Relaxed structures from a DFT study of an adlayer of CH3 on Mo/N-terminated β-Mo2N(001)

They can include metastable forms and reference structures, such as a clean host or a free molecule. Learned potentials proposed many of the starting structures, and made any amorphous part.

A slab (C8H24Mo72N36), relaxed in rev-vdW-DF2 with the first 72 atoms held:
140
Lattice="12.0037 0 0 -3.0009 9.0027 0 0 0 27.5" pbc="T T F"
Mo 1.511 1.5 6
Mo 7.512 1.5 6
Mo -1.49 4.501 6
Mo 4.511 4.501 6
Mo 1.51 7.502 6
Mo 7.512 7.502 6
N 0.01 0 6.094
N 6.012 0 6.094
N 3.011 3.001 6.094
N 9.013 3.001 6.094
N 0.01 6.002 6.094
N 6.012 6.002 6.094
Mo 4.511 1.5 6.189
Mo 10.513 1.5 6.189
Mo 1.511 4.501 6.189
Mo 7.512 4.501 6.189
Mo -1.49 7.502 6.189
Mo 4.511 7.502 6.189
Mo 3.011 0 7.997
Mo 9.013 0 7.997
Mo 0.01 3.001 7.997
Mo 6.012 3.001 7.997
Mo 3.011 6.002 7.997
Mo 9.013 6.002 7.997
N 1.511 1.5 8.091
N 7.512 1.5 8.091
N -1.49 4.501 8.091
N 4.511 4.501 8.091
N 1.51 7.502 8.091
N 7.512 7.502 8.091
Mo 0.01 0 8.185
Mo 6.012 0 8.185
Mo 3.011 3.001 8.185
Mo 9.013 3.001 8.185
Mo 0.01 6.002 8.185
Mo 6.012 6.002 8.185
Mo 4.511 1.5 9.993
Mo 10.513 1.5 9.993
Mo 1.511 4.501 9.993
Mo 7.512 4.501 9.993
Mo -1.49 7.502 9.993
Mo 4.511 7.502 9.993
N 3.011 0 10.088
N 9.013 0 10.088
N 0.01 3.001 10.088
N 6.012 3.001 10.088
N 3.011 6.002 10.088
N 9.013 6.002 10.088
Mo 1.511 1.5 10.182
Mo 7.512 1.5 10.182
Mo -1.49 4.501 10.182
Mo 4.511 4.501 10.182
Mo 1.51 7.502 10.182
Mo 7.512 7.502 10.182
Mo 0.01 0 11.99
Mo 6.012 0 11.99
Mo 3.011 3.001 11.99
Mo 9.013 3.001 11.99
Mo 0.01 6.002 11.99
Mo 6.012 6.002 11.99
N 4.511 1.5 12.084
N 10.513 1.5 12.084
N 1.511 4.501 12.084
N 7.512 4.501 12.084
N -1.49 7.502 12.084
N 4.511 7.502 12.084
Mo 3.011 0 12.178
Mo 9.013 0 12.178
Mo 0.01 3.001 12.178
Mo 6.012 3.001 12.178
Mo 3.011 6.002 12.178
Mo 9.013 6.002 12.178
N 0.011 0.013 14.006
N 5.996 0.007 14.034
N 2.995 2.999 14.042
N 9.039 2.999 13.999
N 6.017 5.998 14.026
Mo 7.531 1.529 14.11
Mo 4.536 4.508 14.094
N 0.006 5.994 14.054
Mo 1.492 7.512 14.118
Mo 7.518 7.525 14.108
Mo 1.489 1.502 14.184
Mo -1.492 4.507 14.172
Mo 4.538 7.506 14.227
Mo 4.553 1.509 14.25
Mo 10.54 1.528 14.3
Mo 1.524 4.487 14.284
Mo 7.581 4.514 14.257
Mo -1.494 7.547 14.289
Mo 5.882 2.92 16.002
Mo 3.002 5.969 16.005
Mo 8.912 5.959 16.006
Mo -0.036 8.92 16.018
Mo 5.886 8.925 15.98
Mo 3.151 2.907 16.071
Mo 0.051 3.085 16.078
Mo 6.144 5.97 16.081
Mo -0.026 6.136 16.108
Mo 3.19 8.944 16.067
Mo 0.021 0.085 16.17
N 7.528 1.601 16.19
Mo 9.064 3.023 16.159
N 4.533 4.567 16.179
N 1.585 7.552 16.197
N 7.531 7.599 16.178
N 1.556 1.538 16.306
N -1.477 4.577 16.29
C 4.731 2.486 17.939
C -0.462 7.349 17.938
C 4.73 8.518 17.91
C 7.28 5.587 17.963
H 8.386 5.792 18.104
H -0.155 8.424 18.132
H 3.656 2.761 18.173
C 0.308 3.359 18.239
C 2.928 5.83 18.203
H 3.684 8.856 18.184
C 11.821 0.073 18.344
C 9.007 2.907 18.34
H 8.352 0.278 18.418
H 4.874 1.509 18.418
H -1.423 7.227 18.442
H 4.848 7.548 18.401
H 5.275 3.257 18.519
H 7.115 4.635 18.476
H 2.234 5.043 18.533
H 6.828 6.417 18.541
H 0.329 6.79 18.48
H 10.915 0.631 18.631
H 1.321 3.087 18.578
H 0.088 4.383 18.578
H 3.922 5.586 18.611
H 2.591 6.781 18.644
H 9.607 2.047 18.682
H -0.401 2.685 18.74
H 7.98 2.748 18.708
H 8.694 8.053 18.731
H 9.426 3.802 18.823
H 0.671 0.545 18.852

A slab (C8H24Mo72N36), relaxed in rev-vdW-DF2 with the first 72 atoms held:
140
Lattice="12.0037 0 0 -3.0009 9.0027 0 0 0 27.5" pbc="T T F"
Mo 1.511 1.5 6
Mo 7.512 1.5 6
Mo -1.49 4.501 6
Mo 4.511 4.501 6
Mo 1.51 7.502 6
Mo 7.512 7.502 6
N 0.01 0 6.094
N 6.012 0 6.094
N 3.011 3.001 6.094
N 9.013 3.001 6.094
N 0.01 6.002 6.094
N 6.012 6.002 6.094
Mo 4.511 1.5 6.189
Mo 10.513 1.5 6.189
Mo 1.511 4.501 6.189
Mo 7.512 4.501 6.189
Mo -1.49 7.502 6.189
Mo 4.511 7.502 6.189
Mo 3.011 0 7.997
Mo 9.013 0 7.997
Mo 0.01 3.001 7.997
Mo 6.012 3.001 7.997
Mo 3.011 6.002 7.997
Mo 9.013 6.002 7.997
N 1.511 1.5 8.091
N 7.512 1.5 8.091
N -1.49 4.501 8.091
N 4.511 4.501 8.091
N 1.51 7.502 8.091
N 7.512 7.502 8.091
Mo 0.01 0 8.185
Mo 6.012 0 8.185
Mo 3.011 3.001 8.185
Mo 9.013 3.001 8.185
Mo 0.01 6.002 8.185
Mo 6.012 6.002 8.185
Mo 4.511 1.5 9.993
Mo 10.513 1.5 9.993
Mo 1.511 4.501 9.993
Mo 7.512 4.501 9.993
Mo -1.49 7.502 9.993
Mo 4.511 7.502 9.993
N 3.011 0 10.088
N 9.013 0 10.088
N 0.01 3.001 10.088
N 6.012 3.001 10.088
N 3.011 6.002 10.088
N 9.013 6.002 10.088
Mo 1.511 1.5 10.182
Mo 7.512 1.5 10.182
Mo -1.49 4.501 10.182
Mo 4.511 4.501 10.182
Mo 1.51 7.502 10.182
Mo 7.512 7.502 10.182
Mo 0.01 0 11.99
Mo 6.012 0 11.99
Mo 3.011 3.001 11.99
Mo 9.013 3.001 11.99
Mo 0.01 6.002 11.99
Mo 6.012 6.002 11.99
N 4.511 1.5 12.084
N 10.513 1.5 12.084
N 1.511 4.501 12.084
N 7.512 4.501 12.084
N -1.49 7.502 12.084
N 4.511 7.502 12.084
Mo 3.011 0 12.178
Mo 9.013 0 12.178
Mo 0.01 3.001 12.178
Mo 6.012 3.001 12.178
Mo 3.011 6.002 12.178
Mo 9.013 6.002 12.178
N 3.014 3 14.029
N 9.016 3.001 14.029
N 0.003 6.027 14.043
N 6.005 6.027 14.043
N -2.992 8.983 14.006
N 3.01 8.983 14.006
Mo 1.498 1.491 14.126
Mo 7.5 1.491 14.125
Mo 4.49 4.5 14.054
Mo 10.491 4.5 14.055
Mo 1.501 4.467 14.238
Mo 7.503 4.468 14.238
Mo 1.478 7.531 14.196
Mo 7.48 7.531 14.196
Mo 4.498 1.423 14.26
Mo 10.499 1.423 14.26
Mo -1.503 7.499 14.309
Mo 4.499 7.499 14.309
Mo 3.059 0.084 16.028
Mo 9.061 0.085 16.028
Mo 0.067 3.143 15.982
Mo 6.068 3.142 15.982
Mo 3.03 5.99 16.034
Mo 9.031 5.99 16.034
Mo 3.022 2.824 16.084
Mo 9.025 2.825 16.084
N 4.424 4.476 16.125
N 10.426 4.477 16.126
Mo 0.106 5.871 16.075
Mo 6.107 5.871 16.075
N 1.396 1.479 16.2
N 7.398 1.48 16.199
Mo 2.998 8.932 16.179
Mo 8.999 8.932 16.179
N 1.443 7.489 16.328
N 7.444 7.489 16.328
C 0.397 4.217 17.939
C 6.397 4.216 17.939
C 3.453 1.692 17.959
C 9.453 1.692 17.961
H 3.214 0.597 18.133
H 9.214 0.597 18.134
H 0.244 5.33 18.13
H 6.246 5.329 18.131
C 3.171 5.86 18.226
C 9.171 5.859 18.226
C 0.173 0.025 18.356
C 6.177 0.025 18.356
H 4.41 1.851 18.462
H 10.409 1.851 18.465
H 2.637 2.183 18.528
H 8.635 2.182 18.529
H -0.459 3.787 18.488
H 5.542 3.787 18.489
H 1.329 4.001 18.469
H 7.33 3.999 18.47
H 3.243 4.812 18.558
H 9.242 4.811 18.558
H -1.933 6.378 18.59
H 4.071 6.379 18.589
H 0.304 1.067 18.691
H 6.309 1.066 18.69
H 2.3 6.33 18.702
H 8.299 6.33 18.702
H -1.935 8.469 18.681
H 4.069 8.469 18.68
H 2.308 8.592 18.873
H 8.308 8.592 18.872

A slab (C8H24Mo72N36), relaxed in rev-vdW-DF2 with the first 72 atoms held:
140
Lattice="12.0037 0 0 -3.0009 9.0027 0 0 0 27.5" pbc="T T F"
Mo 1.511 1.5 6
Mo 7.512 1.5 6
Mo -1.49 4.501 6
Mo 4.511 4.501 6
Mo 1.51 7.502 6
Mo 7.512 7.502 6
N 0.01 0 6.094
N 6.012 0 6.094
N 3.011 3.001 6.094
N 9.013 3.001 6.094
N 0.01 6.002 6.094
N 6.012 6.002 6.094
Mo 4.511 1.5 6.189
Mo 10.513 1.5 6.189
Mo 1.511 4.501 6.189
Mo 7.512 4.501 6.189
Mo -1.49 7.502 6.189
Mo 4.511 7.502 6.189
Mo 3.011 0 7.997
Mo 9.013 0 7.997
Mo 0.01 3.001 7.997
Mo 6.012 3.001 7.997
Mo 3.011 6.002 7.997
Mo 9.013 6.002 7.997
N 1.511 1.5 8.091
N 7.512 1.5 8.091
N -1.49 4.501 8.091
N 4.511 4.501 8.091
N 1.51 7.502 8.091
N 7.512 7.502 8.091
Mo 0.01 0 8.185
Mo 6.012 0 8.185
Mo 3.011 3.001 8.185
Mo 9.013 3.001 8.185
Mo 0.01 6.002 8.185
Mo 6.012 6.002 8.185
Mo 4.511 1.5 9.993
Mo 10.513 1.5 9.993
Mo 1.511 4.501 9.993
Mo 7.512 4.501 9.993
Mo -1.49 7.502 9.993
Mo 4.511 7.502 9.993
N 3.011 0 10.088
N 9.013 0 10.088
N 0.01 3.001 10.088
N 6.012 3.001 10.088
N 3.011 6.002 10.088
N 9.013 6.002 10.088
Mo 1.511 1.5 10.182
Mo 7.512 1.5 10.182
Mo -1.49 4.501 10.182
Mo 4.511 4.501 10.182
Mo 1.51 7.502 10.182
Mo 7.512 7.502 10.182
Mo 0.01 0 11.99
Mo 6.012 0 11.99
Mo 3.011 3.001 11.99
Mo 9.013 3.001 11.99
Mo 0.01 6.002 11.99
Mo 6.012 6.002 11.99
N 4.511 1.5 12.084
N 10.513 1.5 12.084
N 1.511 4.501 12.084
N 7.512 4.501 12.084
N -1.49 7.502 12.084
N 4.511 7.502 12.084
Mo 3.011 0 12.178
Mo 9.013 0 12.178
Mo 0.01 3.001 12.178
Mo 6.012 3.001 12.178
Mo 3.011 6.002 12.178
Mo 9.013 6.002 12.178
N 0 0.005 14.01
N 3.006 3.007 14.025
N -0.012 6.012 13.984
N 6.031 6.009 14.043
N 3.023 9 14.04
Mo 1.507 1.474 14.114
N 9.025 2.984 14.053
Mo -1.468 4.496 14.102
Mo 4.495 4.489 14.083
Mo 1.489 7.477 14.085
Mo 4.48 1.503 14.237
Mo 7.539 1.486 14.163
Mo 1.447 4.493 14.247
Mo 7.552 7.499 14.182
Mo 10.502 1.473 14.326
Mo 7.504 4.535 14.269
Mo -1.499 7.499 14.281
Mo 4.475 7.51 14.255
Mo 3.15 0.07 15.986
Mo 0.109 3.021 15.999
Mo 5.999 3.021 16.024
Mo 8.952 5.872 16.036
Mo 3.135 6.077 15.991
Mo 9.013 0.02 16.078
Mo 5.872 0.119 16.073
Mo 2.847 3.038 16.083
Mo 8.897 3.116 16.09
Mo -0.012 6.018 16.125
Mo 5.86 6.11 16.075
N 1.502 1.378 16.189
N -1.429 4.447 16.18
N 4.489 4.427 16.16
N 1.546 7.436 16.166
Mo 9.005 8.891 16.174
N 7.515 1.482 16.276
N 7.496 7.424 16.319
C 4.233 0.385 17.947
C 4.233 6.443 17.936
C 1.695 3.413 17.957
C 8.646 4.814 17.987
H 0.596 3.148 18.09
H 5.342 0.254 18.155
C 5.874 3.099 18.222
H 8.703 3.698 18.191
H 5.335 6.275 18.153
C 9.024 0.198 18.266
C -0.066 6.109 18.314
C -2.72 8.81 18.339
H 4.012 7.387 18.446
H 0.793 8.511 18.45
H 3.981 1.299 18.492
H 2.171 2.606 18.549
H 1.813 4.375 18.464
H 7.739 5.131 18.514
H 9.537 5.205 18.503
H 3.769 5.599 18.478
H 9.571 1.107 18.566
H 4.829 3 18.552
H 6.217 4.071 18.6
H -0.776 6.883 18.649
H -1.657 8.884 18.618
H 7.999 0.288 18.659
H 6.476 2.315 18.705
H 0.924 6.36 18.731
H 6.521 8.34 18.734
H 11.768 0.678 18.779
H -0.384 5.154 18.759
H 8.862 7.902 18.797

A slab (C8H24Mo72N36), relaxed in rev-vdW-DF2 with the first 72 atoms held:
140
Lattice="12.0037 0 0 -3.0009 9.0027 0 0 0 27.5" pbc="T T F"
Mo 1.511 1.5 6
Mo 7.512 1.5 6
Mo -1.49 4.501 6
Mo 4.511 4.501 6
Mo 1.51 7.502 6
Mo 7.512 7.502 6
N 0.01 0 6.094
N 6.012 0 6.094
N 3.011 3.001 6.094
N 9.013 3.001 6.094
N 0.01 6.002 6.094
N 6.012 6.002 6.094
Mo 4.511 1.5 6.189
Mo 10.513 1.5 6.189
Mo 1.511 4.501 6.189
Mo 7.512 4.501 6.189
Mo -1.49 7.502 6.189
Mo 4.511 7.502 6.189
Mo 3.011 0 7.997
Mo 9.013 0 7.997
Mo 0.01 3.001 7.997
Mo 6.012 3.001 7.997
Mo 3.011 6.002 7.997
Mo 9.013 6.002 7.997
N 1.511 1.5 8.091
N 7.512 1.5 8.091
N -1.49 4.501 8.091
N 4.511 4.501 8.091
N 1.51 7.502 8.091
N 7.512 7.502 8.091
Mo 0.01 0 8.185
Mo 6.012 0 8.185
Mo 3.011 3.001 8.185
Mo 9.013 3.001 8.185
Mo 0.01 6.002 8.185
Mo 6.012 6.002 8.185
Mo 4.511 1.5 9.993
Mo 10.513 1.5 9.993
Mo 1.511 4.501 9.993
Mo 7.512 4.501 9.993
Mo -1.49 7.502 9.993
Mo 4.511 7.502 9.993
N 3.011 0 10.088
N 9.013 0 10.088
N 0.01 3.001 10.088
N 6.012 3.001 10.088
N 3.011 6.002 10.088
N 9.013 6.002 10.088
Mo 1.511 1.5 10.182
Mo 7.512 1.5 10.182
Mo -1.49 4.501 10.182
Mo 4.511 4.501 10.182
Mo 1.51 7.502 10.182
Mo 7.512 7.502 10.182
Mo 0.01 0 11.99
Mo 6.012 0 11.99
Mo 3.011 3.001 11.99
Mo 9.013 3.001 11.99
Mo 0.01 6.002 11.99
Mo 6.012 6.002 11.99
N 4.511 1.5 12.084
N 10.513 1.5 12.084
N 1.511 4.501 12.084
N 7.512 4.501 12.084
N -1.49 7.502 12.084
N 4.511 7.502 12.084
Mo 3.011 0 12.178
Mo 9.013 0 12.178
Mo 0.01 3.001 12.178
Mo 6.012 3.001 12.178
Mo 3.011 6.002 12.178
Mo 9.013 6.002 12.178
N 0.027 0.016 14.036
N 3.006 3.002 14.002
N 0.019 5.99 13.987
N 6.017 6.02 14.03
N 8.995 2.998 14.056
Mo -1.472 4.521 14.11
Mo 4.498 4.483 14.116
Mo 1.487 7.489 14.084
Mo 7.513 7.507 14.091
N 3.01 9.002 14.057
Mo 1.511 1.509 14.18
Mo 7.481 1.503 14.191
Mo 10.535 1.493 14.25
Mo 4.449 1.489 14.261
Mo 1.527 4.508 14.29
Mo 7.506 4.459 14.263
Mo -1.486 7.461 14.273
Mo 4.513 7.488 14.265
Mo 3.113 0.055 16.007
Mo -0.111 2.908 16.018
Mo 6.074 3.123 16.039
Mo 3.066 6.079 16.007
Mo 9.039 6.085 15.979
Mo 5.976 8.981 16.037
Mo 5.934 0.099 16.101
Mo 9.125 2.872 16.086
Mo 6.034 5.832 16.056
Mo 0.01 5.948 16.132
Mo -2.939 8.855 16.105
Mo 2.914 2.968 16.168
N 4.413 4.455 16.197
N 10.462 4.538 16.189
N 1.502 7.467 16.162
N 7.404 7.47 16.164
N 1.452 1.437 16.302
N 7.481 1.532 16.325
C 4.689 0.546 17.905
C 10.823 2.517 17.952
C 6.521 4.288 17.951
C 9.371 7.716 17.987
H 3.639 0.181 18.117
H 9.155 6.603 18.077
H 9.721 2.64 18.187
H 6.293 5.378 18.164
C 3.34 6.327 18.174
C 5.851 8.782 18.229
C 2.715 3.041 18.345
C -0.027 5.878 18.319
H 4.77 1.515 18.403
H 11.103 1.577 18.443
H 7.508 4.128 18.403
H 3.919 7.225 18.426
H 2.3 8.793 18.447
H -0.719 3.367 18.484
H -1.686 7.857 18.519
H 7.916 0.202 18.629
H 2.002 3.831 18.625
H 5.753 3.78 18.564
H 3.857 5.461 18.606
H 2.353 6.417 18.645
H 5.922 7.732 18.55
H 8.534 8.146 18.57
H 9.682 0.318 18.709
H 0.704 5.141 18.687
H -1.012 5.585 18.711
H 2.335 2.092 18.755
H 3.664 3.286 18.848
H 0.244 6.848 18.767

A slab (C9H27Mo72N36), relaxed in rev-vdW-DF2 with the first 72 atoms held:
144
Lattice="12.0037 0 0 -3.0009 9.0027 0 0 0 27.5" pbc="T T F"
Mo 1.511 1.5 6
Mo 7.512 1.5 6
Mo -1.49 4.501 6
Mo 4.511 4.501 6
Mo 1.51 7.502 6
Mo 7.512 7.502 6
N 0.01 0 6.094
N 6.012 0 6.094
N 3.011 3.001 6.094
N 9.013 3.001 6.094
N 0.01 6.002 6.094
N 6.012 6.002 6.094
Mo 4.511 1.5 6.189
Mo 10.513 1.5 6.189
Mo 1.511 4.501 6.189
Mo 7.512 4.501 6.189
Mo -1.49 7.502 6.189
Mo 4.511 7.502 6.189
Mo 3.011 0 7.997
Mo 9.013 0 7.997
Mo 0.01 3.001 7.997
Mo 6.012 3.001 7.997
Mo 3.011 6.002 7.997
Mo 9.013 6.002 7.997
N 1.511 1.5 8.091
N 7.512 1.5 8.091
N -1.49 4.501 8.091
N 4.511 4.501 8.091
N 1.51 7.502 8.091
N 7.512 7.502 8.091
Mo 0.01 0 8.185
Mo 6.012 0 8.185
Mo 3.011 3.001 8.185
Mo 9.013 3.001 8.185
Mo 0.01 6.002 8.185
Mo 6.012 6.002 8.185
Mo 4.511 1.5 9.993
Mo 10.513 1.5 9.993
Mo 1.511 4.501 9.993
Mo 7.512 4.501 9.993
Mo -1.49 7.502 9.993
Mo 4.511 7.502 9.993
N 3.011 0 10.088
N 9.013 0 10.088
N 0.01 3.001 10.088
N 6.012 3.001 10.088
N 3.011 6.002 10.088
N 9.013 6.002 10.088
Mo 1.511 1.5 10.182
Mo 7.512 1.5 10.182
Mo -1.49 4.501 10.182
Mo 4.511 4.501 10.182
Mo 1.51 7.502 10.182
Mo 7.512 7.502 10.182
Mo 0.01 0 11.99
Mo 6.012 0 11.99
Mo 3.011 3.001 11.99
Mo 9.013 3.001 11.99
Mo 0.01 6.002 11.99
Mo 6.012 6.002 11.99
N 4.511 1.5 12.084
N 10.513 1.5 12.084
N 1.511 4.501 12.084
N 7.512 4.501 12.084
N -1.49 7.502 12.084
N 4.511 7.502 12.084
Mo 3.011 0 12.178
Mo 9.013 0 12.178
Mo 0.01 3.001 12.178
Mo 6.012 3.001 12.178
Mo 3.011 6.002 12.178
Mo 9.013 6.002 12.178
N 2.999 2.999 13.994
N 0.001 6.008 13.99
N 6.032 5.998 14.038
N -2.983 8.998 14.008
N 6.016 0 14.054
Mo 1.512 1.498 14.136
N 9.005 3.002 14.056
Mo -1.47 4.52 14.088
Mo 4.488 4.48 14.075
Mo 1.487 7.483 14.095
Mo 7.534 7.505 14.147
Mo 7.523 1.497 14.15
Mo 4.503 7.509 14.248
Mo 4.472 1.511 14.255
Mo 10.542 1.478 14.262
Mo 1.501 4.501 14.278
Mo 7.499 4.507 14.291
Mo -1.499 7.494 14.309
Mo 3.12 0.067 15.988
Mo -0.076 2.943 15.983
Mo 6.073 3.042 16.03
Mo 8.962 5.958 16.035
Mo 3.136 6.068 15.976
Mo 5.905 0.107 16.092
Mo 9.135 2.921 16.084
Mo 2.903 3.024 16.14
N 4.506 4.418 16.15
Mo 0.059 5.985 16.138
Mo 5.875 6.07 16.062
Mo 5.979 8.99 16.061
N 1.484 1.465 16.229
N -1.485 4.554 16.161
N 1.547 7.457 16.176
Mo -2.969 8.94 16.173
N 7.53 1.503 16.263
N 7.476 7.476 16.267
C 10.603 2.507 17.84
C 4.568 0.52 17.877
C 4.095 6.281 17.976
H 3.565 0.046 18.1
H -0.517 3.144 18.129
C 6.328 3.325 18.196
C 8.787 5.745 18.212
H 5.21 6.21 18.164
H 10.706 1.545 18.33
C 2.597 3.147 18.308
H 9.764 3.071 18.314
C 0.222 5.985 18.32
C -2.636 8.854 18.33
C 5.722 8.917 18.254
H 4.583 1.483 18.384
H 2.249 8.814 18.404
H 6.753 4.303 18.454
H 3.709 5.37 18.454
H 3.791 7.161 18.549
H 4.66 8.812 18.519
H 6.975 2.545 18.626
H 1.821 3.885 18.564
H 8.723 4.703 18.552
H 1.275 5.976 18.646
H 7.909 6.279 18.602
H -1.802 8.172 18.559
H 0.632 0.838 18.734
H 9.044 0.853 18.721
H 2.277 2.177 18.717
H 5.344 3.271 18.682
H 9.687 6.184 18.663
H -0.226 6.911 18.723
H 6.276 8.093 18.723
H 3.513 3.448 18.84
H -0.297 5.143 18.799
H 8.482 8.474 18.86

A slab (C9H27Mo72N36), relaxed in rev-vdW-DF2 with the first 72 atoms held:
144
Lattice="12.0037 0 0 -3.0009 9.0027 0 0 0 27.5" pbc="T T F"
Mo 1.511 1.5 6
Mo 7.512 1.5 6
Mo -1.49 4.501 6
Mo 4.511 4.501 6
Mo 1.51 7.502 6
Mo 7.512 7.502 6
N 0.01 0 6.094
N 6.012 0 6.094
N 3.011 3.001 6.094
N 9.013 3.001 6.094
N 0.01 6.002 6.094
N 6.012 6.002 6.094
Mo 4.511 1.5 6.189
Mo 10.513 1.5 6.189
Mo 1.511 4.501 6.189
Mo 7.512 4.501 6.189
Mo -1.49 7.502 6.189
Mo 4.511 7.502 6.189
Mo 3.011 0 7.997
Mo 9.013 0 7.997
Mo 0.01 3.001 7.997
Mo 6.012 3.001 7.997
Mo 3.011 6.002 7.997
Mo 9.013 6.002 7.997
N 1.511 1.5 8.091
N 7.512 1.5 8.091
N -1.49 4.501 8.091
N 4.511 4.501 8.091
N 1.51 7.502 8.091
N 7.512 7.502 8.091
Mo 0.01 0 8.185
Mo 6.012 0 8.185
Mo 3.011 3.001 8.185
Mo 9.013 3.001 8.185
Mo 0.01 6.002 8.185
Mo 6.012 6.002 8.185
Mo 4.511 1.5 9.993
Mo 10.513 1.5 9.993
Mo 1.511 4.501 9.993
Mo 7.512 4.501 9.993
Mo -1.49 7.502 9.993
Mo 4.511 7.502 9.993
N 3.011 0 10.088
N 9.013 0 10.088
N 0.01 3.001 10.088
N 6.012 3.001 10.088
N 3.011 6.002 10.088
N 9.013 6.002 10.088
Mo 1.511 1.5 10.182
Mo 7.512 1.5 10.182
Mo -1.49 4.501 10.182
Mo 4.511 4.501 10.182
Mo 1.51 7.502 10.182
Mo 7.512 7.502 10.182
Mo 0.01 0 11.99
Mo 6.012 0 11.99
Mo 3.011 3.001 11.99
Mo 9.013 3.001 11.99
Mo 0.01 6.002 11.99
Mo 6.012 6.002 11.99
N 4.511 1.5 12.084
N 10.513 1.5 12.084
N 1.511 4.501 12.084
N 7.512 4.501 12.084
N -1.49 7.502 12.084
N 4.511 7.502 12.084
Mo 3.011 0 12.178
Mo 9.013 0 12.178
Mo 0.01 3.001 12.178
Mo 6.012 3.001 12.178
Mo 3.011 6.002 12.178
Mo 9.013 6.002 12.178
N 0.007 0.008 14.014
N 6.013 0.002 14.045
N 2.996 2.999 13.999
N 9.026 2.976 14.044
N 0.004 6.002 13.984
N 6.03 6.003 14.043
Mo 1.523 1.476 14.14
Mo -1.462 4.51 14.081
Mo 4.49 4.488 14.084
Mo 1.49 7.478 14.077
Mo 7.528 1.487 14.151
Mo 4.484 7.515 14.245
Mo 7.55 7.501 14.163
Mo 4.46 1.511 14.265
Mo 10.517 1.491 14.318
Mo 1.491 4.492 14.282
Mo 7.508 4.532 14.254
Mo -1.484 7.498 14.277
Mo 3.137 0.069 16.013
Mo -0.032 2.921 16.033
Mo 6.037 3.022 16.024
Mo 8.959 5.881 16.016
Mo 3.143 6.086 15.982
Mo 9.014 0.01 16.06
Mo 5.903 0.12 16.076
Mo 2.899 3.052 16.149
Mo 8.906 3.143 16.071
Mo 0.012 6.012 16.126
Mo 5.874 6.118 16.072
N 1.553 7.446 16.145
N 4.519 4.437 16.155
N -1.432 4.475 16.159
Mo -2.925 8.884 16.163
N 1.52 1.441 16.261
N 7.544 1.492 16.257
N 7.521 7.453 16.289
C 4.347 0.39 17.924
C 4.305 6.511 17.895
C 8.662 4.868 17.98
H 5.437 0.235 18.185
C 9.044 0.163 18.246
C -0.357 2.74 18.186
C 6.134 3.094 18.221
H 8.699 3.758 18.175
H 5.353 6.205 18.186
C 2.714 3.366 18.302
C 0.067 6.147 18.305
C -2.568 8.478 18.286
H 3.695 5.727 18.384
H 4.145 7.473 18.39
H 0.866 8.512 18.383
H 9.689 1.002 18.546
H 4.057 1.299 18.45
H 10.586 2.748 18.478
H 2.041 4.207 18.525
H 7.76 5.197 18.508
H 9.563 5.239 18.494
H 9.479 7.412 18.544
H 0.108 1.839 18.595
H 5.279 2.559 18.641
H 7.042 2.617 18.615
H 0.117 3.613 18.648
H 6.082 4.12 18.61
H 8.04 0.359 18.656
H 3.69 3.596 18.749
H 1.106 6.168 18.678
H -0.425 7.069 18.65
H 6.449 8.251 18.701
H -1.659 8.966 18.672
H 2.29 2.481 18.799
H -0.449 5.314 18.799
H 8.567 8.899 18.818
